Relaxed surfaces of Co3Si2 (P-3m1)

Miller indices refer to the conventional cell with roughly a = 3.8 Å, c = 4.7 Å. A slab's termination, or an adsorbate's site, needn't be the most stable one. Unless it was free, the lattice is the bulk crystal's, which may come from another functional.

A (0001) slab (6 Co and 4 Si atoms), relaxed in r2SCAN:
10
Lattice="3.7342 0 0 -1.8671 3.2339 0 0 0 21.7445" pbc="T T F"
Co 1.867 1.078 7.115
Si 0 2.156 7.67
Co 0 0 8.511
Si 1.867 1.078 9.417
Co 0 2.156 10.074
Co 1.867 1.078 11.67
Si 0 2.156 12.327
Co 0 0 13.234
Si 1.867 1.078 14.075
Co 0 2.156 14.629

A (0001) slab with H added as an adsorbate (18 Co, 1 H and 12 Si atoms), relaxed in r2SCAN with the first 15 atoms held:
31
Lattice="0 6.4679 0 -5.6013 3.2339 0 0 0 21.7445" pbc="T T F"
Co -1.867 1.078 5.865
Co -3.734 4.312 5.865
Co 0 4.312 5.865
Si -3.734 2.156 6.42
Si 0 2.156 6.42
Si -1.867 5.39 6.42
Co 0 0 7.261
Co -1.867 3.234 7.261
Co -3.734 6.468 7.261
Si -1.867 1.078 8.167
Si -3.734 4.312 8.167
Si 0 4.312 8.167
Co -3.734 2.156 8.824
Co 0 2.156 8.824
Co -1.867 5.39 8.824
Co -3.736 4.311 10.427
Co -0.006 4.305 10.417
Co -1.876 7.544 10.417
Si -0.007 2.146 11.077
Si -1.865 5.391 11.073
Si -3.746 8.623 11.077
Co -1.89 3.243 11.965
Co -3.738 6.444 11.965
Co -0.005 6.465 11.998
Si -0.001 4.302 12.806
Si -1.876 7.55 12.806
Si -3.711 4.326 12.93
Co -0.02 2.159 13.369
Co -1.848 5.401 13.416
Co -3.742 8.605 13.369
H -2.83 4.834 14.446

A (0001) slab with H added as an adsorbate (18 Co, 1 H and 12 Si atoms), relaxed in r2SCAN with the first 15 atoms held:
31
Lattice="0 6.4679 0 -5.6013 3.2339 0 0 0 21.7445" pbc="T T F"
Co -1.867 1.078 5.865
Co -3.734 4.312 5.865
Co 0 4.312 5.865
Si -3.734 2.156 6.42
Si 0 2.156 6.42
Si -1.867 5.39 6.42
Co 0 0 7.261
Co -1.867 3.234 7.261
Co -3.734 6.468 7.261
Si -1.867 1.078 8.167
Si -3.734 4.312 8.167
Si 0 4.312 8.167
Co -3.734 2.156 8.824
Co 0 2.156 8.824
Co -1.867 5.39 8.824
Co -3.736 4.31 10.423
Co 0 4.318 10.417
Co -1.865 7.544 10.423
Si -3.727 2.153 11.081
Si 0 2.156 11.064
Si -1.875 5.387 11.081
Co -1.854 3.227 11.987
Co -3.747 6.461 11.987
Co 0 6.467 11.962
Si 0 4.325 12.825
Si -1.85 1.076 12.854
Si -3.751 4.31 12.854
Co 0 2.134 13.431
Co -1.877 5.375 13.376
Co -3.724 8.609 13.376
H 0 1.183 14.576

A (0001) slab with O added as an adsorbate (18 Co, 1 O and 12 Si atoms), relaxed in r2SCAN with the first 15 atoms held:
31
Lattice="0 6.4679 0 -5.6013 3.2339 0 0 0 21.7445" pbc="T T F"
Co -1.867 1.078 5.865
Co -3.734 4.312 5.865
Co 0 4.312 5.865
Si -3.734 2.156 6.42
Si 0 2.156 6.42
Si -1.867 5.39 6.42
Co 0 0 7.261
Co -1.867 3.234 7.261
Co -3.734 6.468 7.261
Si -1.867 1.078 8.167
Si -3.734 4.312 8.167
Si 0 4.312 8.167
Co -3.734 2.156 8.824
Co 0 2.156 8.824
Co -1.867 5.39 8.824
Co -1.903 1.098 10.421
Co -3.698 4.332 10.421
Co 0 4.27 10.442
Si 0 2.123 11.055
Si -3.758 2.172 11.069
Si -1.843 5.406 11.069
Co 0 6.465 11.781
Co -1.874 3.251 12.046
Co -3.727 6.485 12.046
Si -2.06 1.213 12.879
Si 0 4.026 12.914
Si -3.541 4.447 12.879
Co 0 1.837 13.332
Co -3.97 2.37 13.404
Co -1.632 5.604 13.404
O 0 4.989 14.275

A (0001) slab with O added as an adsorbate (18 Co, 1 O and 12 Si atoms), relaxed in r2SCAN with the first 15 atoms held:
31
Lattice="0 6.4679 0 -5.6013 3.2339 0 0 0 21.7445" pbc="T T F"
Co -1.867 1.078 5.865
Co -3.734 4.312 5.865
Co 0 4.312 5.865
Si -3.734 2.156 6.42
Si 0 2.156 6.42
Si -1.867 5.39 6.42
Co 0 0 7.261
Co -1.867 3.234 7.261
Co -3.734 6.468 7.261
Si -1.867 1.078 8.167
Si -3.734 4.312 8.167
Si 0 4.312 8.167
Co -3.734 2.156 8.824
Co 0 2.156 8.824
Co -1.867 5.39 8.824
Co -3.733 4.313 10.42
Co -5.596 7.543 10.425
Co -1.867 7.545 10.42
Si -3.732 2.156 11.076
Si -5.6 5.388 11.076
Si -1.865 5.389 11.073
Co -1.858 3.249 11.951
Co -3.721 6.46 12.006
Co -0.009 6.452 11.951
Si -3.736 4.353 12.814
Si -5.527 7.503 12.843
Si -1.904 7.527 12.814
Co -0.055 2.081 13.387
Co -3.697 2.241 13.387
Co -1.825 5.365 13.441
O -0.421 4.555 14.403

A (0001) slab with O added as an adsorbate (18 Co, 1 O and 12 Si atoms), relaxed in r2SCAN with the first 15 atoms held:
31
Lattice="0 6.4679 0 -5.6013 3.2339 0 0 0 21.7445" pbc="T T F"
Co -1.867 1.078 5.865
Co -3.734 4.312 5.865
Co 0 4.312 5.865
Si -3.734 2.156 6.42
Si 0 2.156 6.42
Si -1.867 5.39 6.42
Co 0 0 7.261
Co -1.867 3.234 7.261
Co -3.734 6.468 7.261
Si -1.867 1.078 8.167
Si -3.734 4.312 8.167
Si 0 4.312 8.167
Co -3.734 2.156 8.824
Co 0 2.156 8.824
Co -1.867 5.39 8.824
Co -1.867 1.078 10.429
Co -3.734 4.312 10.401
Co 0 4.312 10.429
Si -3.734 2.161 11.079
Si -5.597 5.387 11.079
Si -1.872 5.387 11.079
Co -1.838 3.217 11.976
Co -3.734 6.502 11.976
Co -0.029 6.451 11.976
Si -3.734 4.312 12.673
Si -1.867 1.078 12.863
Si 0 4.312 12.863
Co -3.734 2.195 13.432
Co -5.568 5.37 13.432
Co -1.901 5.37 13.432
O -3.734 4.312 14.324

A (0001) slab (9 Co and 6 Si atoms), relaxed in r2SCAN:
15
Lattice="3.7342 0 0 -1.8671 3.2339 0 0 0 26.4007" pbc="T T F"
Co 1.867 1.078 7.113
Si 0 2.156 7.676
Co 0 0 8.512
Si 1.867 1.078 9.418
Co 0 2.156 10.079
Co 1.867 1.078 11.67
Si 0 2.156 12.33
Co 0 0 13.2
Si 1.867 1.078 14.07
Co 0 2.156 14.73
Co 1.867 1.078 16.322
Si 0 2.156 16.983
Co 0 0 17.889
Si 1.867 1.078 18.725
Co 0 2.156 19.288

A (10-11) slab (18 Co and 12 Si atoms), relaxed in r2SCAN:
30
Lattice="3.7342 0 0 1.8671 5.6691 0 0 0 29.0919" pbc="T T F"
Co 1.867 0.541 7.195
Si 1.867 5.078 7.497
Co 3.734 3.816 7.973
Si 1.867 2.505 8.266
Co 3.734 1.34 8.794
Co 1.867 4.478 9.701
Si 3.734 3.303 10.177
Co 1.867 1.981 10.557
Si 3.734 0.666 10.95
Co 3.734 5.16 11.457
Co 3.734 2.629 12.326
Si 1.867 1.465 12.824
Co 3.734 0.136 13.216
Si 3.734 4.478 13.611
Co 1.867 3.311 14.117
Co 1.867 0.782 14.975
Si 1.867 5.285 15.481
Co 3.734 3.958 15.876
Si 1.867 2.629 16.268
Co 3.734 1.465 16.766
Co 1.867 4.603 17.635
Si 3.734 3.428 18.142
Co 1.867 2.113 18.535
Si 3.734 0.791 18.915
Co 3.734 5.285 19.391
Co 3.734 2.754 20.298
Si 1.867 1.589 20.826
Co 3.734 0.278 21.119
Si 3.734 4.685 21.594
Co 1.867 3.553 21.897

A (10-12) slab (18 Co and 12 Si atoms), relaxed in r2SCAN:
30
Lattice="3.7342 0 0 0 7.9695 0 0 0 23.6185" pbc="T T F"
Si 1.867 1.378 6.969
Co 0 2.725 7.077
Si 1.867 4.094 7.127
Co 0 0.097 7.17
Co 0 5.359 7.192
Si 0 6.686 8.938
Co 1.867 0.09 8.96
Si 0 1.492 9.019
Co 1.867 2.754 8.979
Co 1.867 5.407 9.008
Co 0 0.128 10.844
Si 1.867 4.062 10.8
Co 0 2.789 10.876
Co 0 5.444 10.872
Si 1.867 6.834 10.935
Si 0 1.424 12.684
Co 1.867 2.813 12.746
Co 1.867 5.468 12.743
Co 1.867 0.159 12.775
Si 0 4.195 12.818
Co 0 2.85 14.611
Co 0 5.503 14.639
Si 1.867 6.766 14.6
Co 0 0.198 14.659
Si 1.867 1.571 14.68
Co 1.867 0.19 16.448
Co 1.867 2.899 16.426
Si 0 4.163 16.491
Co 1.867 5.532 16.542
Si 0 6.879 16.649

A (10-13) slab (24 Co and 16 Si atoms), relaxed in r2SCAN with the first 16 atoms held:
40
Lattice="3.7342 0 0 1.8671 10.7613 0 0 0 25.0812" pbc="T T F"
Si 3.734 8.293 10.443
Co 1.867 9.552 10.576
Co 3.734 1.422 11.075
Si 1.867 2.681 11.208
Co 3.734 4.029 11.525
Si 1.867 5.377 11.842
Co 3.734 6.637 11.975
Co 3.734 9.268 12.474
Si 1.867 10.527 12.607
Co 1.867 1.114 12.924
Si 3.734 2.462 13.242
Co 1.867 3.721 13.375
Co 1.867 6.352 13.873
Si 3.734 7.612 14.006
Co 1.867 8.96 14.324
Si 3.734 10.308 14.641
Si 1.867 0.724 7.121
Co 3.734 2.035 7.363
Si 1.867 3.379 7.619
Co 3.734 4.624 7.889
Co 3.734 7.264 8.359
Si 1.867 8.568 8.355
Co 3.734 9.854 8.689
Si 3.734 0.434 8.986
Co 1.867 1.701 9.221
Co 1.867 4.323 9.69
Si 3.734 5.596 9.85
Co 1.867 6.941 10.107
Co 3.734 0.819 14.771
Co 3.734 3.386 15.267
Si 1.867 4.671 15.414
Co 3.734 6.063 15.769
Co 3.734 8.638 16.094
Si 1.867 7.391 16.211
Co 1.867 9.973 16.523
Co 1.867 0.537 16.598
Si 3.734 1.732 16.932
Co 1.867 3.034 17.076
Si 3.734 4.32 17.503
Co 1.867 5.529 17.483

A (11-22) slab (21 Co and 14 Si atoms), relaxed in r2SCAN:
35
Lattice="5.9687 0 0 0 6.4679 0 0 0 23.8471" pbc="T T F"
Si 3.075 4.291 7.087
Co 3.532 6.42 7.622
Si 4.35 2.016 8.072
Co 1.32 5.247 8.053
Si 1.669 0.999 8.309
Co 4.827 4.184 8.455
Co 5.486 0.043 8.78
Co 2.456 3.093 8.952
Co 0.125 2.153 9.535
Si 3.147 5.306 9.517
Si 0.64 4.291 9.908
Co 3.613 1.044 10
Co 1.301 0 10.467
Co 4.917 5.395 10.927
Si 1.961 2.16 11.029
Si 5.401 1.082 11.387
Co 2.507 4.31 11.414
Co 0.128 3.234 11.924
Co 3.718 2.158 12.433
Si 0.824 5.386 12.46
Si 4.264 4.308 12.818
Co 1.307 1.073 12.921
Co 4.924 0 13.38
Co 2.611 5.424 13.847
Si 5.585 2.177 13.939
Si 3.078 1.162 14.33
Co 0.131 4.315 14.312
Co 3.769 3.374 14.895
Co 0.739 6.425 15.067
Co 1.397 2.284 15.392
Si 4.555 5.469 15.538
Co 4.905 1.221 15.794
Si 1.875 4.452 15.775
Co 2.693 0.048 16.225
Si 3.15 2.177 16.76
